Relaxed structures: Fm-3m Pd(111) on Pmn21 AgCd2GaS4(100)

15 cells of Pd(111) on 2 of AgCd2GaS4(100), with [4-3-1] along [01-1]; the film is strained by −3.6% and −4.1% in the plane and +4.0% along its normal. The learned potential PET-MAD placed the film on the substrate, for up to three pairs of terminations. DFT then relaxed up to 6 Å on each side of the interface, with the rest of the substrate held and the rest of the film rigid, and the same atoms of each slab alone.

The interface (Ag12Cd24Ga12Pd90S48), relaxed in r2SCAN+rVV10:
186
Lattice="6.6091 6.9023 0 -6.6091 6.9023 0 0 0 50.4" pbc="T T F"
S -4.349 8.338 7.003
S 2.26 8.338 7.003
S -0.699 5.937 7.099
S -0.699 12.839 7.099
Ga 0.283 0.88 7.73
Ag -3.08 6.31 7.712
Ag 3.529 6.31 7.712
Ga 0.283 7.782 7.73
Cd 0.031 4.655 9.132
Cd 0.031 11.557 9.132
S -0.746 2.232 9.182
Cd -3.31 9.129 9.155
S -0.746 9.135 9.182
Cd 3.299 9.129 9.155
S -4.037 4.667 9.386
S 2.572 4.667 9.386
Ag 0.047 1.029 11.344
S -1.01 5.622 11.255
Ga -3.289 5.684 11.279
Ga 3.32 5.684 11.279
S -4.026 7.848 11.252
S 2.583 7.848 11.252
Ag 0.047 7.931 11.344
S -1.01 12.524 11.255
S -4.042 4.667 13.17
S 2.567 4.667 13.17
Cd 0.03 4.659 13.33
Cd -3.274 9.146 13.285
Cd 3.335 9.146 13.285
Cd 0.03 11.561 13.33
S -0.737 2.236 13.445
S -0.737 9.138 13.445
Ga 0.011 1.214 15.342
Ag -3.297 5.79 15.342
Ag 3.312 5.79 15.342
S -0.762 5.974 15.342
S -4.323 8.129 15.342
Ga 0.011 8.116 15.342
S 2.287 8.129 15.342
S -0.762 12.876 15.342
S -0.737 2.236 17.238
S -0.737 9.138 17.238
Cd 0.03 4.659 17.353
Cd -3.274 9.146 17.398
Cd 3.335 9.146 17.398
Cd 0.03 11.561 17.353
S -4.042 4.667 17.513
S 2.567 4.667 17.513
Ag 0.008 1.112 19.409
Ga -3.293 5.688 19.409
S -1.018 5.676 19.409
Ga 3.316 5.688 19.409
S -4.067 7.831 19.409
S 2.542 7.831 19.409
Ag 0.008 8.015 19.409
S -1.018 12.578 19.409
S -4.042 4.667 21.305
S 2.567 4.667 21.305
Cd -3.274 9.146 21.421
Cd 3.335 9.146 21.421
Cd 0.03 4.659 21.465
Cd 0.03 11.561 21.465
S -0.737 2.236 21.581
S -0.737 9.138 21.581
Ga 0.011 1.214 23.477
Ag -3.297 5.79 23.477
Ag 3.312 5.79 23.477
S -0.762 5.974 23.477
S -4.323 8.129 23.477
Ga 0.011 8.116 23.477
S 2.287 8.129 23.477
S -0.762 12.876 23.477
S -0.754 2.251 25.365
S -0.687 9.128 25.408
Cd 0.075 11.556 25.449
Cd 0.039 4.659 25.476
Cd 3.325 9.139 25.524
Cd -3.204 9.176 25.48
S -4.02 4.639 25.596
S 2.559 4.655 25.601
S -4.139 7.78 27.354
Ag -0.091 1.06 27.49
Ga -3.325 5.668 27.514
S -1.041 5.682 27.506
Ga 3.331 5.692 27.475
S 2.554 7.844 27.538
S -1.009 12.51 27.506
Ag -0.004 8.043 27.677
S -4.146 4.495 29.269
S 2.54 4.643 29.309
Cd -3.843 8.928 29.522
Cd 3.479 8.899 29.621
Cd -0.183 11.336 29.567
Cd -0.058 5.031 29.683
S -0.246 1.764 29.998
S -1.088 8.669 29.976
Pd 3.904 5.52 31.028
Pd -4.012 5.493 31.414
Pd -5.335 7.819 31.604
Pd -2.645 7.816 31.682
Pd -0.053 3.261 31.792
Pd 0.026 7.785 31.812
Pd 5.184 7.767 31.793
Pd -1.368 10.185 31.807
Pd 2.625 3.258 31.943
Pd -1.412 5.533 31.902
Pd 2.601 7.79 31.87
Pd 1.284 10.124 31.874
Pd -0.036 12.465 31.938
Pd -2.689 3.239 31.964
Pd 1.355 5.522 31.958
Pd -4.024 7.001 33.844
Pd 3.936 6.993 34.077
Pd -1.391 11.617 34.102
Pd -0.036 0.139 34.175
Pd -1.372 2.41 34.202
Pd 1.279 2.411 34.16
Pd -2.715 4.738 34.202
Pd -0.056 4.708 34.174
Pd 2.608 4.737 34.227
Pd -1.386 7.032 34.184
Pd 1.256 7.035 34.19
Pd -2.696 9.303 34.178
Pd -0.061 9.332 34.181
Pd 2.588 9.316 34.217
Pd 1.281 11.635 34.181
Pd -0.05 1.653 36.502
Pd 1.267 3.946 36.507
Pd -1.381 3.954 36.504
Pd -5.328 6.264 36.465
Pd -2.711 6.264 36.473
Pd -0.057 6.253 36.508
Pd 2.593 6.258 36.502
Pd 5.232 6.252 36.47
Pd -4.019 8.541 36.462
Pd 3.913 8.544 36.497
Pd -1.376 8.557 36.506
Pd 1.26 8.555 36.511
Pd -2.689 10.851 36.497
Pd -0.054 10.866 36.489
Pd 2.587 10.855 36.518
Pd -2.697 3.185 38.828
Pd -0.054 3.185 38.828
Pd 2.59 3.185 38.828
Pd -4.019 5.486 38.828
Pd -1.375 5.486 38.828
Pd 1.268 5.486 38.828
Pd 3.912 5.486 38.828
Pd -5.341 7.787 38.828
Pd -2.697 7.787 38.828
Pd -0.054 7.787 38.828
Pd 2.59 7.787 38.828
Pd 5.234 7.787 38.828
Pd -1.375 10.087 38.828
Pd 1.268 10.087 38.828
Pd -0.054 12.388 38.828
Pd -0.052 0.119 41.145
Pd -1.374 2.42 41.145
Pd 1.269 2.42 41.145
Pd -2.696 4.721 41.145
Pd -0.052 4.721 41.145
Pd 2.591 4.721 41.145
Pd -4.018 7.022 41.145
Pd -1.374 7.022 41.145
Pd 1.27 7.022 41.145
Pd 3.913 7.022 41.145
Pd -2.696 9.322 41.145
Pd -0.052 9.322 41.145
Pd 2.591 9.322 41.145
Pd -1.374 11.623 41.145
Pd 1.269 11.623 41.145
Pd -0.051 1.649 43.489
Pd -1.373 3.95 43.489
Pd 1.271 3.95 43.489
Pd -5.338 6.251 43.489
Pd -2.695 6.251 43.489
Pd -0.051 6.251 43.489
Pd 2.592 6.251 43.489
Pd 5.236 6.251 43.489
Pd -4.017 8.552 43.489
Pd -1.373 8.552 43.489
Pd 1.271 8.552 43.489
Pd 3.914 8.552 43.489
Pd -2.695 10.852 43.489
Pd -0.051 10.852 43.489
Pd 2.592 10.852 43.489

The strained slab of Fm-3m Pd(111) alone (Pd90), relaxed in r2SCAN+rVV10:
90
Lattice="6.6091 6.9023 0 -6.6091 6.9023 0 0 0 25.6" pbc="T T F"
Pd -2.69 3.209 6.962
Pd -0.046 3.209 6.962
Pd 2.597 3.209 6.961
Pd -4.012 5.51 6.963
Pd -1.368 5.51 6.963
Pd 1.275 5.51 6.963
Pd 3.919 5.51 6.963
Pd -5.334 7.811 6.962
Pd -2.69 7.811 6.964
Pd -0.046 7.811 6.964
Pd 2.597 7.81 6.963
Pd 5.241 7.811 6.962
Pd -1.368 10.111 6.965
Pd 1.275 10.111 6.962
Pd -0.047 12.412 6.963
Pd -0.049 0.137 9.298
Pd -1.371 2.438 9.299
Pd 1.273 2.438 9.298
Pd -2.693 4.738 9.3
Pd -0.049 4.738 9.299
Pd 2.595 4.738 9.299
Pd -4.015 7.039 9.3
Pd -1.371 7.039 9.3
Pd 1.273 7.038 9.3
Pd 3.916 7.039 9.299
Pd -2.693 9.34 9.3
Pd -0.049 9.34 9.301
Pd 2.594 9.34 9.298
Pd -1.371 11.641 9.3
Pd 1.272 11.64 9.299
Pd -0.051 1.675 11.627
Pd -1.373 3.976 11.627
Pd 1.27 3.975 11.627
Pd -5.339 6.276 11.627
Pd -2.695 6.276 11.628
Pd -0.051 6.276 11.627
Pd 2.592 6.276 11.627
Pd 5.236 6.277 11.627
Pd -4.017 8.577 11.627
Pd -1.373 8.577 11.628
Pd 1.271 8.577 11.627
Pd 3.914 8.577 11.627
Pd -2.695 10.878 11.627
Pd -0.052 10.878 11.628
Pd 2.592 10.878 11.627
Pd -2.696 3.195 13.957
Pd -0.052 3.195 13.957
Pd 2.591 3.195 13.957
Pd -4.018 5.495 13.957
Pd -1.374 5.495 13.957
Pd 1.27 5.495 13.957
Pd 3.913 5.495 13.957
Pd -5.34 7.796 13.957
Pd -2.696 7.796 13.957
Pd -0.052 7.796 13.957
Pd 2.591 7.796 13.957
Pd 5.235 7.796 13.957
Pd -1.374 10.097 13.957
Pd 1.27 10.097 13.957
Pd -0.052 12.398 13.957
Pd -0.051 0.129 16.275
Pd -1.373 2.43 16.275
Pd 1.271 2.43 16.275
Pd -2.695 4.731 16.275
Pd -0.051 4.731 16.275
Pd 2.593 4.731 16.275
Pd -4.016 7.031 16.275
Pd -1.373 7.031 16.275
Pd 1.271 7.031 16.275
Pd 3.915 7.031 16.275
Pd -2.695 9.332 16.275
Pd -0.051 9.332 16.275
Pd 2.593 9.332 16.275
Pd -1.373 11.633 16.275
Pd 1.271 11.633 16.275
Pd -0.05 1.659 18.619
Pd -1.372 3.96 18.619
Pd 1.272 3.96 18.619
Pd -5.337 6.261 18.619
Pd -2.693 6.261 18.619
Pd -0.05 6.261 18.619
Pd 2.594 6.261 18.619
Pd 5.237 6.261 18.619
Pd -4.015 8.561 18.619
Pd -1.372 8.561 18.619
Pd 1.272 8.561 18.619
Pd 3.916 8.561 18.619
Pd -2.693 10.862 18.619
Pd -0.05 10.862 18.619
Pd 2.594 10.862 18.619

The interface (Ag12Cd24Ga12Pd90S48), relaxed in r2SCAN+rVV10:
186
Lattice="6.6091 6.9023 0 -6.6091 6.9023 0 0 0 50.4" pbc="T T F"
S -3.925 4.896 6.969
S 2.685 4.896 6.969
S -0.669 2.275 7.527
S -0.669 9.177 7.527
Cd 0.461 4.504 7.823
Cd 0.461 11.406 7.823
Cd -3.073 9.73 7.897
Cd 3.536 9.73 7.897
Ag -3.375 5.634 9.313
Ag 3.234 5.634 9.313
Ga 0.045 1.249 9.409
S -0.772 6.006 9.42
S -4.268 8.111 9.406
S 2.342 8.111 9.406
Ga 0.045 8.152 9.409
S -0.772 12.908 9.42
S -0.717 2.262 11.324
S -0.717 9.165 11.324
Cd 0.034 4.694 11.428
Cd 0.034 11.596 11.428
Cd -3.259 9.117 11.485
Cd 3.35 9.117 11.485
S -4.028 4.654 11.584
S 2.581 4.654 11.584
Ag 0.008 1.112 13.485
Ga -3.293 5.688 13.485
S -1.018 5.676 13.485
Ga 3.316 5.688 13.485
S -4.067 7.831 13.485
S 2.542 7.831 13.485
Ag 0.008 8.015 13.485
S -1.018 12.578 13.485
S -4.042 4.667 15.381
S 2.567 4.667 15.381
Cd 0.03 4.659 15.541
Cd -3.274 9.146 15.497
Cd 3.335 9.146 15.497
Cd 0.03 11.561 15.541
S -0.737 2.236 15.657
S -0.737 9.138 15.657
Ga 0.011 1.214 17.553
Ag -3.297 5.79 17.553
Ag 3.312 5.79 17.553
S -0.762 5.974 17.553
S -4.323 8.129 17.553
Ga 0.011 8.116 17.553
S 2.287 8.129 17.553
S -0.762 12.876 17.553
S -0.737 2.236 19.449
S -0.737 9.138 19.449
Cd 0.03 4.659 19.564
Cd -3.274 9.146 19.609
Cd 3.335 9.146 19.609
Cd 0.03 11.561 19.564
S -4.042 4.667 19.724
S 2.567 4.667 19.724
Ag 0.008 1.112 21.62
Ga -3.293 5.688 21.62
S -1.018 5.676 21.62
Ga 3.316 5.688 21.62
S -4.067 7.831 21.62
S 2.542 7.831 21.62
Ag 0.008 8.015 21.62
S -1.018 12.578 21.62
S -4.042 4.667 23.517
S 2.567 4.667 23.517
Cd -3.274 9.146 23.632
Cd 3.335 9.146 23.632
Cd 0.03 4.659 23.676
Cd 0.03 11.561 23.676
S -0.737 2.236 23.792
S -0.737 9.138 23.792
Ag 3.41 5.847 25.601
Ag -3.217 5.918 25.558
Ga 0.055 1.194 25.654
S -0.709 5.965 25.705
Ga 0.017 8.12 25.671
S 2.291 8.133 25.664
S -4.284 8.199 25.746
S -0.676 12.848 25.736
S -0.701 2.326 27.469
S -0.753 9.109 27.568
Cd 3.388 9.255 27.628
Cd 0.21 4.719 27.713
S -4 4.765 27.759
S 2.698 4.776 27.814
Cd -3.282 9.249 27.829
Cd 0.092 11.493 27.792
Ag -0.038 7.595 29.437
Ag 0.081 1.304 29.541
S 2.527 7.938 29.584
S -1.066 5.248 29.844
Ga 3.243 5.723 29.847
S -0.949 12.587 29.815
Ga -3.535 4.912 29.952
S -3.829 8.168 30.079
Pd 0.182 4.222 31.577
Pd 2.847 8.803 31.732
Pd -2.382 8.858 31.747
Pd -1.103 11.122 31.668
Pd 1.515 11.108 31.733
Pd 2.871 4.23 31.755
Pd -3.763 6.512 31.774
Pd 1.514 6.506 31.803
Pd 0.204 13.439 31.788
Pd -1.15 1.912 31.916
Pd 1.494 1.994 31.851
Pd -1.117 6.538 31.86
Pd 0.247 8.842 31.868
Pd -2.423 4.169 31.99
Pd 4.166 6.536 32.073
Pd 0.208 2.716 34.121
Pd 1.513 4.998 34.102
Pd -5.107 7.301 34.14
Pd -1.142 9.606 34.067
Pd 1.528 9.617 34.149
Pd 0.187 11.894 34.129
Pd -2.46 2.679 34.227
Pd -3.781 5.021 34.175
Pd -1.113 4.995 34.217
Pd 4.164 4.972 34.232
Pd -2.446 7.3 34.165
Pd 0.202 7.313 34.178
Pd -3.766 9.599 34.153
Pd 2.824 7.304 34.254
Pd 5.496 7.303 34.28
Pd 0.212 1.177 36.52
Pd -1.116 3.466 36.516
Pd 1.524 3.472 36.472
Pd -5.098 5.768 36.492
Pd -2.446 5.766 36.521
Pd 0.207 5.771 36.503
Pd 2.839 5.761 36.525
Pd 5.488 5.76 36.536
Pd -3.768 8.06 36.492
Pd -1.126 8.07 36.492
Pd 1.511 8.078 36.519
Pd -2.443 10.353 36.501
Pd 0.188 10.368 36.473
Pd 2.835 10.372 36.508
Pd 4.164 8.07 36.556
Pd -1.123 1.936 38.844
Pd 1.521 1.936 38.844
Pd -2.445 4.237 38.844
Pd 0.199 4.237 38.844
Pd 2.842 4.237 38.844
Pd -3.767 6.538 38.844
Pd -1.123 6.538 38.844
Pd 1.521 6.538 38.844
Pd 4.164 6.538 38.844
Pd -2.445 8.838 38.844
Pd 0.199 8.838 38.844
Pd 2.842 8.838 38.844
Pd -1.123 11.139 38.844
Pd 1.521 11.139 38.844
Pd 0.199 13.44 38.844
Pd -2.444 2.701 41.161
Pd 0.2 2.701 41.161
Pd -3.765 5.002 41.161
Pd -1.122 5.002 41.161
Pd 1.522 5.002 41.161
Pd 4.166 5.002 41.161
Pd -5.087 7.303 41.161
Pd -2.443 7.303 41.161
Pd 0.2 7.303 41.161
Pd 2.844 7.303 41.161
Pd 5.487 7.303 41.161
Pd -3.765 9.603 41.161
Pd -1.122 9.603 41.161
Pd 1.522 9.603 41.161
Pd 0.2 11.904 41.161
Pd 0.201 1.171 43.505
Pd -1.121 3.472 43.505
Pd 1.523 3.472 43.505
Pd -5.086 5.772 43.505
Pd -2.442 5.772 43.505
Pd 0.201 5.772 43.505
Pd 2.845 5.772 43.505
Pd 5.489 5.772 43.505
Pd -3.764 8.073 43.505
Pd -1.121 8.073 43.505
Pd 1.523 8.073 43.505
Pd 4.167 8.073 43.505
Pd -2.442 10.374 43.505
Pd 0.201 10.374 43.505
Pd 2.845 10.374 43.505
